Relaxed structures: amorphous SiO2/HfO2 with an oxide layer of 50% Tm and 50% W

Each slab has the added oxide between SiO2 below and HfO2 above. Learned potentials melted, quenched and relaxed it. DFT then relaxed only its middle, for up to 12 steps.

A slab (Hf24O114Si24Tm4W4), relaxed in r2SCAN:
170
Lattice="10.5 0 0 0 10.5 0 0 0 30" pbc="T T F"
O 6.88 1.986 5.287
O 9.453 3.037 5.276
O 0.9 5.006 5.38
O 8.8 5.603 5.501
O 7.811 8.13 5.522
O 8.746 0.333 5.66
O 3.539 5.602 5.678
O 6.226 5.941 5.78
O 4.389 0.881 5.939
Si 8.409 1.913 5.863
Si 9.922 4.499 5.896
O 1.839 7.519 5.891
O 4.967 3.49 5.985
Si 2.026 5.938 6.144
Si 7.684 6.596 6.123
Si 5.539 1.998 6.209
O 10.185 8.838 6.209
O 2.057 10.131 6.191
Si 4.941 5.082 6.296
Si 8.664 9.329 6.27
Si 1.22 8.806 6.633
Si 3.386 0.126 6.98
O 8.416 2.32 7.434
O 10.035 4.465 7.525
O 1.813 5.718 7.745
O 7.998 6.759 7.738
O 3.985 9.291 7.666
O 5.978 1.661 7.755
O 8.048 9.364 7.79
O 4.933 5.23 7.9
O 3.024 1.074 8.224
O 1.68 3.224 8.322
O 1.264 8.725 8.255
Si 0.859 4.606 8.439
O 5.887 7.891 8.449
Si 7.259 2.281 8.549
Si 7.469 8.053 8.589
Si 4.512 8.521 8.967
Si 2.8 2.383 9.108
O 6.76 3.713 9.121
Si 5.272 4.356 9.208
O 4.171 3.183 9.341
O 10.104 10.417 9.419
O 3.574 7.304 9.498
Si 0.712 9.256 9.652
O 7.845 1.403 9.753
O 0.489 4.893 9.984
O 7.782 8.175 10.171
O 4.811 9.452 10.271
Si 9.146 0.759 10.44
O 5.168 5.362 10.461
O 0.084 8.016 10.48
O 2.233 2.011 10.563
O 1.885 9.812 10.633
Si 3.94 6.364 10.789
O 10.094 1.869 11.119
O 2.674 5.49 11.212
Si 1.157 5.038 11.473
O 8.579 10.284 11.581
Si 1.086 2.11 11.682
Si 7.858 8.844 11.664
Si 4.834 8.938 11.824
O 4.402 7.381 11.951
Si 10.457 7.697 12.06
Si 2.065 9.928 12.245
O 1.073 3.616 12.258
O 0.338 6.161 12.301
O 6.381 9.027 12.319
O 8.927 7.955 12.532
O 3.639 9.759 12.598
O 1.474 0.89 12.748
O 1.088 8.689 12.849
O 2.355 5.275 14.133
O 7.656 0.155 15.173
O 2.458 2.925 15.245
O 0.005 3.257 15.328
Tm 1.297 8.361 15.297
O 10.452 10.127 15.26
W 1.337 4.649 15.374
O 0.267 6.235 15.424
O 2.589 10.147 15.427
Hf 1.251 1.322 15.64
O 7.682 3.054 15.705
O 3.026 7.363 16.036
O 8.715 8.316 16.18
W 8.79 10.139 16.316
O 4.665 5.223 16.694
O 4.958 1.284 16.849
O 9.841 1.374 16.803
W 8.932 3.116 16.844
Tm 3.852 3.104 17.112
O 1.924 4.794 17.081
O 9.3 4.86 17.098
O 5.068 8.432 17.067
Hf 3.883 10.23 17.056
O 2.265 1.358 17.277
W 4.137 6.784 17.328
Hf 9.677 6.841 17.25
O 0.715 8.202 17.3
O 7.873 10.308 17.952
O 8.027 2.773 18.383
O 8.266 7.031 18.606
O 2.821 6.681 18.676
O 2.818 9.832 18.762
O 5.299 2.999 18.882
O 5.316 6.709 18.897
O 0.117 3.213 18.985
O 2.767 3.248 19.004
Tm 6.637 8.411 19.026
O 5.357 10.245 19.01
Hf 6.498 1.439 19.13
O 0.213 6.506 19.081
O 0.175 10.075 19.146
Tm 1.444 1.392 19.308
Hf 1.444 4.794 19.348
Hf 1.362 8.399 19.319
O 8.127 1.312 20.407
Hf 9.26 3.184 20.536
O 8.245 4.877 20.517
Hf 9.154 6.631 20.528
Hf 4.175 3.201 20.57
Hf 4.194 6.579 20.623
O 8.147 8.547 20.599
Hf 4.041 10.037 20.591
Hf 9.339 10.171 20.638
O 3.032 1.294 20.696
O 2.862 5.009 20.728
O 2.878 8.301 20.736
O 5.543 1.467 20.979
O 0.226 4.802 21.017
O 0.172 8.316 21.005
O 5.434 8.372 20.983
O 0.112 1.423 21.065
O 5.338 4.888 21.083
O 4.286 3.132 22.683
O 9.535 3.127 22.675
O 4.286 6.632 22.682
O 9.534 6.631 22.675
O 4.287 10.134 22.683
O 9.536 10.132 22.679
O 1.566 3.134 22.87
O 6.815 3.134 22.876
O 1.565 6.632 22.875
O 6.815 6.635 22.882
O 1.567 10.131 22.873
O 6.817 10.137 22.877
Hf 0.452 1.381 23.156
Hf 5.701 1.385 23.166
Hf 0.453 4.88 23.157
Hf 5.703 4.884 23.167
Hf 0.453 8.382 23.158
Hf 5.704 8.386 23.165
Hf 3.037 3.132 24.266
Hf 8.291 3.132 24.264
Hf 3.04 6.631 24.267
Hf 8.293 6.632 24.266
Hf 3.039 10.132 24.265
Hf 8.29 10.134 24.265
O 4.337 1.382 24.642
O 9.589 1.383 24.635
O 4.338 4.883 24.641
O 9.589 4.88 24.632
O 4.337 8.381 24.638
O 9.589 8.377 24.634
O 1.894 1.384 24.682
O 7.146 1.385 24.69
O 1.894 4.881 24.687
O 7.148 4.883 24.693
O 1.895 8.383 24.688
O 7.147 8.388 24.692

A slab (Hf24O114Si24Tm4W4), relaxed in r2SCAN:
170
Lattice="10.5 0 0 0 10.5 0 0 0 30" pbc="T T F"
O 8.882 0.385 5.034
O 0.942 1.291 5.127
O 6.196 0.616 5.346
O 3.593 0.827 5.261
O 0.524 9.231 5.256
O 0.556 6.672 5.488
Si 10.387 0.167 5.614
O 7.774 2.646 5.827
O 2.601 3.229 5.769
Si 7.65 1.052 5.879
Si 2.325 1.642 5.87
O 9.667 4.363 5.985
O 2.803 8.039 5.993
Si 1.197 8.036 6.109
Si 4.857 0.524 6.244
O 7.023 5.058 6.25
O 5.389 7.23 6.176
Si 8.195 3.984 6.606
O 4.294 5.002 6.58
Si 0.125 5.529 6.554
Si 5.708 5.776 6.837
Si 4.173 8.086 6.853
O 4.696 9.592 6.946
Si 2.924 4.26 6.984
O 10.269 0.291 7.224
O 1.544 5.079 7.214
O 7.701 0.554 7.431
O 2.305 1.253 7.473
O 4.858 1.587 7.502
O 9.619 6.216 7.648
O 0.794 8.129 7.706
O 8.791 8.791 8.128
Si 8.999 10.402 8.134
O 8.339 3.732 8.202
O 3.883 7.493 8.347
Si 3.509 1.893 8.38
O 3.242 3.494 8.389
O 5.988 5.991 8.425
Si 9.894 7.629 8.385
Si 5.032 6.913 9.348
O 9.291 0.262 9.669
Si 7.83 3.545 9.763
O 3.317 1.412 9.899
O 5.832 8.206 9.932
O 10.301 7.477 9.951
O 7.449 1.995 10.051
O 6.483 4.24 10.36
O 4.442 5.842 10.394
O 9.195 3.851 10.613
Si 8.315 0.878 10.796
O 1.209 2.861 10.947
Si 2.753 2.259 11.202
Si 5.08 4.559 11.168
O 3.909 3.441 11.328
O 2.05 8.417 11.309
Si 6.184 8.967 11.326
O 7.237 10.264 11.325
Si 0.569 7.706 11.359
Si 10.229 3.055 11.594
O 9.418 1.568 11.865
O 4.71 9.427 11.914
O 0.796 6.284 12.112
O 7.125 7.861 12.069
Si 3.39 8.466 12.319
O 9.873 8.484 12.268
O 2.572 1.294 12.45
O 4.153 7.089 12.544
O 5.539 4.937 12.703
Si 8.502 7.701 12.892
O 10.367 3.957 12.963
O 8.85 6.131 13.023
Si 10.38 5.57 13.265
O 2.712 8.911 13.743
O 7.576 1.51 13.778
W 4.839 6.034 14.082
Tm 9.167 10.487 14.227
O 4.636 1.51 14.284
O 8.336 8.518 14.263
Tm 2.608 0.606 14.393
O 3.06 6.016 14.481
O 0.349 6.192 14.706
O 5.817 7.368 14.698
W 6.252 1.329 14.944
O 0.553 0.223 14.967
Hf 2.063 7.607 15.327
O 2.114 2.63 15.399
O 6.466 10.149 15.435
O 5.239 4.888 15.461
O 10.112 3.967 15.964
O 6.59 2.523 16.237
O 8.088 6.471 16.202
O 2.464 9.553 16.191
Hf 7.436 8.423 16.272
O 8.988 9.88 16.3
O 0.435 7.914 16.628
W 1.084 3.197 16.697
O 3.433 7.218 16.661
Hf 10.02 5.986 16.782
Tm 6.814 4.708 16.938
Hf 0.462 10.04 16.952
O 1.413 5.163 17.133
O 0.31 1.68 17.329
O 5.674 8.489 17.392
O 4.7 0.55 17.501
Hf 3.662 8.879 17.841
O 8.755 4.72 18.023
Tm 3.535 5.299 17.968
O 5.202 3.448 18.147
O 2.304 3.223 18.224
O 7.564 1.417 18.294
W 5.751 1.733 18.337
O 5.662 5.936 18.294
O 7.975 8.242 18.289
O 2.05 9.98 18.572
O 2.691 7.189 18.926
O 10.035 10.153 19.046
O 10.183 6.704 19.115
Hf 6.178 7.578 19.165
O 4.595 8.682 19.792
Hf 8.866 1.281 19.861
Hf 9.084 5.028 19.941
Hf 9.258 8.449 19.886
O 5.513 1.389 20.016
O 3.195 4.921 20.148
Hf 1.945 3.168 20.207
O 0.384 1.749 20.267
Hf 1.538 6.614 20.311
O 7.789 6.704 20.309
O 2.946 1.409 20.449
O 8.092 3.218 20.354
O 0.538 4.691 20.385
O 7.83 10.078 20.393
Hf 1.466 10.443 20.354
O 0.75 8.473 20.667
O 5.376 6.717 21.346
O 5.316 3.3 21.567
O 5.253 10.225 21.831
O 8.756 1.374 21.962
Hf 4.39 1.515 21.979
Hf 4.33 4.991 22.016
O 8.748 5.049 22.006
O 2.824 6.777 22.008
O 8.817 8.372 21.954
Hf 4.382 8.486 22.031
O 2.717 9.945 22.003
O 2.854 3.323 22.093
Hf 7.279 3.217 22.343
Hf 7.279 6.72 22.343
Hf 7.279 10.218 22.346
O 6.389 1.468 22.968
O 0.364 3.208 23
O 6.391 4.968 22.961
O 0.363 6.713 23.002
O 6.388 8.468 22.97
O 0.363 10.212 23.011
Hf 9.801 1.466 23.716
Hf 9.803 4.966 23.703
Hf 9.801 8.466 23.712
O 3.441 1.464 23.889
Hf 2.115 3.213 23.936
O 3.443 4.968 23.888
Hf 2.116 6.714 23.938
O 3.445 8.466 23.899
Hf 2.116 10.212 23.941
O 8.587 3.216 24.062
O 8.585 6.71 24.058
O 8.584 10.212 24.069
O 1.076 1.466 24.785
O 1.076 4.961 24.776
O 1.075 8.46 24.783

A slab (Hf24O114Si24Tm4W4), relaxed in r2SCAN:
170
Lattice="10.5 0 0 0 10.5 0 0 0 30" pbc="T T F"
O 8.595 2.858 5.205
O 0.786 3.398 5.381
O 10.207 0.818 5.47
O 5.875 2.416 5.527
O 2.65 5.409 5.544
O 3.262 2.797 5.68
O 1.741 9.798 5.746
Si 10.053 2.413 5.808
O 3.583 8.041 5.753
O 4.184 0.282 5.966
Si 7.246 3.088 6.106
Si 2.167 3.931 6.085
Si 4.482 1.883 6.211
O 9.866 8.601 6.164
O 5.073 6.066 6.318
Si 3.209 9.513 6.341
Si 0.245 10.005 6.28
O 7.181 4.684 6.389
Si 3.532 6.531 6.357
O 7.477 7.368 6.355
Si 6.567 6.095 6.892
Si 8.673 8.107 7.188
O 10.048 2.59 7.418
O 7.49 2.323 7.516
O 2.063 4.099 7.719
O 4.572 2.184 7.8
O 2.935 6.519 7.878
O 3.147 9.309 7.943
O 0.291 10.341 7.87
O 8.343 9.506 7.982
Si 8.811 2.454 8.438
O 6.499 6.269 8.513
O 8.938 7.068 8.457
Si 2.335 5.307 8.79
Si 9.527 10.202 8.88
O 4.929 0.039 9.331
Si 4.885 1.656 9.268
O 9.017 1.153 9.36
O 8.802 3.752 9.36
Si 3.704 9.486 9.433
Si 7.674 6.799 9.509
O 0.979 5.709 9.587
O 6.303 2.171 9.85
O 3.418 4.967 9.967
O 4.32 8.18 10.188
O 7.309 8.202 10.249
O 9.966 9.389 10.174
O 3.735 2.147 10.295
O 2.509 10.019 10.39
O 7.827 5.679 10.68
Si 8.578 4.24 10.872
Si 0.576 5.794 11.174
O 7.299 0.246 11.393
Si 6.794 1.791 11.353
O 10 4.629 11.54
O 0.029 7.257 11.514
Si 3.394 5.148 11.591
Si 7.31 9.128 11.592
O 7.82 3.036 11.707
Si 10.16 8.81 11.672
Si 4.518 7.964 11.796
Si 3.913 2.175 11.913
O 1.905 5.556 12.048
O 4.406 6.359 12.047
Si 2.385 10.051 12.02
O 5.457 1.794 12.281
O 3.73 3.739 12.334
O 5.93 8.634 12.361
O 8.699 8.867 12.395
O 0.842 9.686 12.38
O 2.896 1.036 12.512
O 3.367 8.842 12.558
O 6.149 6.809 14.655
O 5.155 2.829 14.821
O 0.231 7.627 14.908
Tm 5.858 4.92 15.221
Tm 5.795 8.732 15.194
O 4.29 10.413 15.207
O 6.739 0.297 15.273
O 9.104 9.881 15.28
O 3.664 5.554 15.533
O 1.373 10.262 15.498
W 5.235 1.39 15.845
O 7.715 4.034 15.95
W 0.107 9.021 15.899
O 4.036 8.125 16.57
Hf 7.997 10.464 16.923
O 9.166 1.801 16.971
Tm 2.914 10.081 16.952
O 3.923 1.578 17.068
O 10.118 4.646 17.105
W 3.86 6.38 17.065
O 6.577 8.954 17.188
O 6.466 1.645 17.307
W 8.772 3.531 17.287
O 5.448 5.391 17.33
O 1.4 8.537 17.372
O 9.479 9.062 17.531
O 2.415 6 17.997
O 7.575 3.893 18.71
O 2.027 0.153 18.961
O 7.35 10.476 19.04
O 2.056 3.259 19.128
Tm 0.733 5.064 19.119
O 7.267 6.917 19.123
O 4.662 7.013 19.061
Hf 0.475 8.856 19.146
O 4.735 10.328 19.084
O 9.924 3.21 19.154
Hf 6.179 8.678 19.239
O 10.01 0.155 19.337
Hf 5.902 1.586 19.342
O 4.976 3.435 19.321
O 10.178 6.991 19.264
Hf 6.051 5.278 19.433
Hf 0.851 1.715 19.669
O 2.205 8.524 20.364
Hf 3.382 3.463 20.635
Hf 3.37 10.369 20.63
Hf 8.593 0.003 20.727
O 7.418 1.85 20.67
Hf 8.648 3.523 20.727
O 2.301 5.298 20.673
Hf 3.418 6.954 20.733
Hf 8.697 6.952 20.654
O 7.479 8.735 20.816
O 7.45 5.171 20.922
O 2.236 1.638 21.091
O 4.714 1.562 21.058
O 9.986 5.139 21.096
O 4.792 5.277 21.108
O 4.723 8.7 21.119
O 9.96 8.767 21.12
O 9.963 1.77 21.235
O 3.584 3.457 22.798
O 8.833 3.459 22.795
O 3.587 6.957 22.801
O 8.836 6.95 22.797
O 3.588 10.453 22.8
O 8.839 10.459 22.794
O 0.862 3.453 23
O 6.112 3.453 22.988
O 0.864 6.947 22.999
O 6.114 6.954 22.989
O 0.864 10.452 22.996
O 6.116 10.453 22.987
Hf 4.998 1.702 23.279
Hf 10.249 1.702 23.282
Hf 4.997 5.203 23.277
Hf 10.248 5.2 23.288
Hf 4.997 8.704 23.282
Hf 10.251 8.7 23.281
Hf 2.336 3.451 24.386
Hf 7.582 3.452 24.379
Hf 2.335 6.949 24.388
Hf 7.583 6.952 24.38
Hf 2.335 10.451 24.385
Hf 7.585 10.453 24.377
O 8.877 8.706 24.748
O 1.187 1.701 24.812
O 3.628 1.702 24.751
O 6.435 1.703 24.805
O 8.876 1.705 24.75
O 1.188 5.2 24.818
O 3.631 5.203 24.754
O 6.436 5.203 24.803
O 8.877 5.202 24.759
O 1.187 8.699 24.811
O 3.629 8.705 24.757
O 6.436 8.703 24.805

A slab (Hf24O114Si24Tm4W4), relaxed in r2SCAN:
170
Lattice="10.5 0 0 0 10.5 0 0 0 30" pbc="T T F"
O 2.804 2.815 5.388
O 8.186 3.61 5.369
O 5.684 2.677 5.535
O 4.209 0.537 5.599
O 9.304 6.249 5.626
O 0.268 4.088 5.709
O 7.726 0.898 5.753
O 0.856 7.983 5.81
Si 4.201 2.12 5.961
Si 7.235 2.443 6.044
Si 9.264 4.665 6.042
O 6.186 9.282 6.032
O 3.549 8.567 6.119
O 8.827 8.846 6.052
Si 1.425 3.113 6.279
Si 9.853 7.605 6.362
Si 4.667 9.713 6.42
Si 7.643 9.903 6.445
O 0.707 1.694 6.673
Si 2.077 8.446 6.794
O 1.689 9.894 7.399
O 4.124 2.274 7.567
O 8.797 4.752 7.597
O 7.365 2.613 7.666
O 1.978 3.761 7.665
Si 0.971 0.713 7.956
O 2.145 7.383 8.027
O 10.065 7.369 7.988
O 4.688 10.034 8.008
O 7.71 10.076 8.055
Si 2.926 2.761 8.534
Si 7.881 3.848 8.584
O 10.11 0.345 8.719
O 1.993 1.491 8.964
Si 0.854 7.152 8.991
O 6.727 4.803 9.204
Si 8.678 10.374 9.298
Si 4.626 10.049 9.626
O 3.634 3.301 9.839
O 8.823 3.449 9.838
O 0.914 5.811 9.886
O 0.851 8.418 10.034
O 3.203 9.43 10.129
O 4.94 1.061 10.173
O 8.11 1.079 10.2
O 5.699 9.014 10.261
O 8.762 9.152 10.351
Si 6.417 5.05 10.796
Si 8.971 2.253 10.905
Si 4.606 2.512 10.86
O 5.583 6.453 10.957
Si 2.084 8.694 11.027
O 5.727 3.612 11.226
O 10.485 2.05 11.355
Si 1.458 5.565 11.421
Si 5.761 7.975 11.511
O 2.475 4.401 11.719
O 7.673 5.275 11.746
O 2.269 7.063 11.668
Si 8.589 9.067 11.957
O 3.905 2.083 12.275
O 7.139 8.395 12.284
O 8.156 2.503 12.382
O 0.245 5.098 12.429
O 9.728 8.056 12.514
O 2.059 9.329 12.489
O 4.54 8.222 12.576
O 8.817 0.02 12.7
Tm 1.386 2.916 12.717
Tm 8.841 4.714 13.258
Si 8.779 1.435 13.511
W 2.948 7.774 13.562
Si 4.087 2.121 13.904
O 3.395 6.176 13.938
O 9.975 2.52 14.052
Si 10.1 7.781 14.071
O 1.197 7.511 14.227
O 4.807 0.662 14.363
O 2.606 2.31 14.407
O 5.193 3.237 14.371
O 9.22 6.495 14.568
O 5.857 6.124 14.904
O 9.741 9.122 14.884
O 8.099 1.124 14.963
O 3.568 8.846 15.023
O 7.665 4.124 15.249
W 5.776 4.561 15.605
O 6.706 9.413 15.572
W 4.99 9.857 15.643
Tm 9.228 2.724 16.151
Hf 8.687 9.9 16.298
Tm 8.359 6.061 16.534
O 4.267 4.342 16.634
O 9.959 0.846 16.866
O 9.852 4.605 16.893
O 4.748 0.435 17.014
O 4.931 8.278 17.08
O 9.077 8.062 17.183
O 6.499 5.029 17.353
O 8.234 10.247 18.435
O 8.71 2.736 18.548
O 5.965 2.577 18.552
O 0.725 2.708 18.64
Hf 4.762 4.279 18.625
O 3.678 6.343 18.639
O 3.486 2.64 18.711
O 0.787 6.231 18.655
O 3.22 9.469 18.668
O 8.714 6.079 18.754
W 4.5 8.048 18.791
O 0.412 9.623 18.826
Hf 10.042 1.006 18.915
Hf 10.129 4.434 18.908
Hf 10.039 7.801 18.969
Hf 4.769 1.002 19.06
O 5.615 9.581 19.326
O 6.02 7.215 19.526
Hf 7.388 2.754 20.091
O 6.252 4.499 20.133
Hf 2.121 2.711 20.183
Hf 2.199 6.175 20.187
Hf 7.415 9.897 20.194
Hf 7.445 6.082 20.262
Hf 1.962 9.661 20.255
O 1.002 0.97 20.427
O 1.048 4.474 20.444
O 6.263 1.089 20.503
O 3.573 4.487 20.532
O 8.603 8.053 20.526
O 3.505 0.899 20.646
O 8.79 0.979 20.634
O 8.798 4.39 20.649
O 0.993 7.872 20.552
O 3.566 7.96 20.64
O 2.392 2.708 22.303
O 7.642 2.716 22.306
O 2.397 6.214 22.302
O 7.645 6.212 22.308
O 2.395 9.719 22.306
O 7.646 9.713 22.307
O 4.92 2.711 22.5
O 10.17 2.714 22.503
O 4.923 6.214 22.504
O 10.173 6.212 22.496
O 4.925 9.713 22.497
O 10.172 9.712 22.504
Hf 3.806 0.961 22.79
Hf 9.058 0.962 22.791
Hf 3.809 4.462 22.786
Hf 9.056 4.463 22.791
Hf 3.81 7.964 22.788
Hf 9.059 7.962 22.791
Hf 1.144 2.711 23.89
Hf 6.391 2.711 23.89
Hf 1.145 6.211 23.886
Hf 6.395 6.212 23.893
Hf 1.144 9.712 23.892
Hf 6.394 9.712 23.89
O 2.437 0.964 24.266
O 5.244 0.962 24.317
O 7.686 0.965 24.261
O 10.496 0.963 24.318
O 2.439 4.462 24.256
O 5.246 4.462 24.315
O 7.688 4.464 24.266
O 10.498 4.465 24.316
O 2.439 7.964 24.258
O 5.247 7.966 24.318
O 7.689 7.962 24.264
O 10.498 7.96 24.317

A slab (Hf24O114Si24Tm4W4), relaxed in r2SCAN:
170
Lattice="10.5 0 0 0 10.5 0 0 0 30" pbc="T T F"
O 7.322 1.73 5.277
O 6.641 9.567 5.357
O 9.236 10.458 5.386
O 7.495 7.1 5.543
O 0.609 8.67 5.502
O 7.77 4.581 5.595
O 1.306 0.767 5.746
Si 7.697 0.242 5.83
O 10.034 6.24 5.809
O 4.83 7.526 5.945
O 2.22 6.694 6.003
Si 0.179 10.134 6.041
Si 6.352 8.117 6.089
O 3.028 2.708 6.216
Si 7.357 3.101 6.184
Si 8.454 5.959 6.185
O 4.219 4.967 6.305
Si 0.727 7.261 6.303
Si 3.73 6.478 6.569
O 5.844 3.1 6.801
Si 1.938 1.7 6.918
Si 4.263 3.494 6.972
O 8.655 2.882 7.112
O 7.672 0.173 7.464
O 0.671 2.4 7.719
O 6.643 8.289 7.672
O 0.143 10.117 7.671
O 8.443 6.073 7.819
O 0.541 7.594 7.904
O 2.887 0.908 8.004
O 3.634 6.554 8.167
Si 9.725 2.888 8.3
Si 7.491 9.409 8.473
O 3.903 3.24 8.565
Si 0.024 8.908 8.752
O 10.012 4.357 8.935
O 8.909 8.851 9.022
Si 9.039 5.619 9.244
Si 3.385 1.822 9.252
O 9.755 1.964 9.68
Si 3.347 6.298 9.732
O 6.622 9.865 9.761
O 1.963 5.413 9.928
O 4.572 1.042 9.977
O 0.884 9.309 10.02
O 2.07 1.965 10.194
O 7.772 5.246 10.155
O 9.914 6.677 10.16
O 3.143 7.801 10.358
O 4.465 5.582 10.617
Si 0.528 2.025 10.732
Si 5.64 0.14 10.78
O 0.557 3.512 11.443
Si 1.548 4.798 11.365
O 4.791 9.526 11.648
Si 0.74 9.659 11.586
O 0.287 0.719 11.722
O 6.522 1.094 11.738
Si 3.503 8.534 11.732
O 5.145 3.315 11.825
Si 7.591 5.138 11.776
Si 10.011 6.881 11.779
O 7.761 3.542 12.086
Si 4.69 4.857 12.148
O 10.265 8.457 12.168
O 2.237 9.52 12.233
O 2.884 4.642 12.252
O 6.177 5.651 12.285
O 0.838 6.017 12.286
Si 6.465 2.572 12.44
O 8.731 6.15 12.419
O 3.571 7.569 13.02
O 2.968 2.121 13.285
O 4.485 4.952 13.925
O 6.394 2.478 14.027
Tm 2.568 5.818 14.123
Tm 3.35 9.084 14.668
W 2.57 2.321 14.928
O 7.103 5.717 14.858
O 1.591 3.92 15.038
O 5.237 8.24 15.128
O 2.171 0.454 15.154
O 2.007 7.62 15.221
Tm 5.849 3.926 15.346
O 4.044 2.667 15.848
W 6.386 7.021 15.834
O 7.688 7.884 16.549
O 1.425 2.031 16.75
O 0.627 9.377 16.672
O 5.425 5.898 16.907
O 6.836 2.625 17.002
O 2.447 5.661 16.986
O 3.277 9.752 17.002
O 10.364 5.901 17.092
Hf 1.272 7.332 17.086
W 1.692 0.23 17.184
O 9.604 2.903 17.165
Hf 1.042 4.149 17.246
W 8.167 2.589 18.126
O 8.192 0.697 18.605
O 2.526 3.694 18.642
O 7.958 4.438 18.649
O 2.656 7.802 18.614
O 0.393 0.294 18.671
Tm 4.031 5.947 18.695
O 2.716 0.807 18.782
O 0.142 7.773 18.91
O 5.278 7.855 18.895
O 5.237 0.702 18.963
O 5.168 4.066 18.972
O 0.127 4.372 19.049
O 8.173 7.761 19.025
Hf 9.315 6.012 19.208
Hf 4.04 9.432 19.155
Hf 4.059 2.42 19.319
Hf 9.263 9.466 19.255
O 7.67 2.525 20.086
Hf 6.659 0.723 20.421
Hf 6.589 4.333 20.411
O 2.521 5.873 20.378
Hf 6.64 7.707 20.418
Hf 1.364 0.765 20.495
Hf 1.458 4.084 20.491
Hf 1.51 7.633 20.454
O 7.829 5.937 20.645
O 2.589 9.44 20.583
O 7.812 9.578 20.649
O 2.704 2.395 20.806
O 5.32 6.006 20.827
O 0.161 2.377 20.906
O 5.338 2.434 20.945
O 0.009 6.087 20.908
O -0.001 9.536 20.888
O 5.292 9.48 20.88
O 1.213 0.718 22.566
O 6.462 0.718 22.555
O 1.212 4.216 22.562
O 6.46 4.221 22.556
O 1.213 7.722 22.561
O 6.461 7.718 22.554
O 3.934 0.722 22.748
O 3.931 4.219 22.747
O 9.187 0.719 22.756
O 9.186 4.221 22.755
O 3.935 7.72 22.755
O 9.184 7.722 22.75
Hf 5.051 2.471 23.035
Hf 10.303 2.47 23.047
Hf 5.048 5.969 23.037
Hf 10.299 5.972 23.041
Hf 5.051 9.471 23.035
Hf 10.303 9.47 23.046
Hf 2.469 0.719 24.147
Hf 7.715 0.718 24.142
Hf 2.465 4.218 24.145
Hf 7.712 4.219 24.142
Hf 2.465 7.719 24.146
Hf 7.712 7.719 24.14
O 1.17 2.471 24.523
O 6.418 2.472 24.509
O 1.167 5.974 24.514
O 6.414 5.97 24.512
O 1.173 9.469 24.521
O 6.419 9.47 24.509
O 3.614 2.47 24.564
O 8.859 2.469 24.568
O 3.609 5.965 24.566
O 8.857 5.972 24.565
O 3.615 9.473 24.565
O 8.861 9.467 24.568
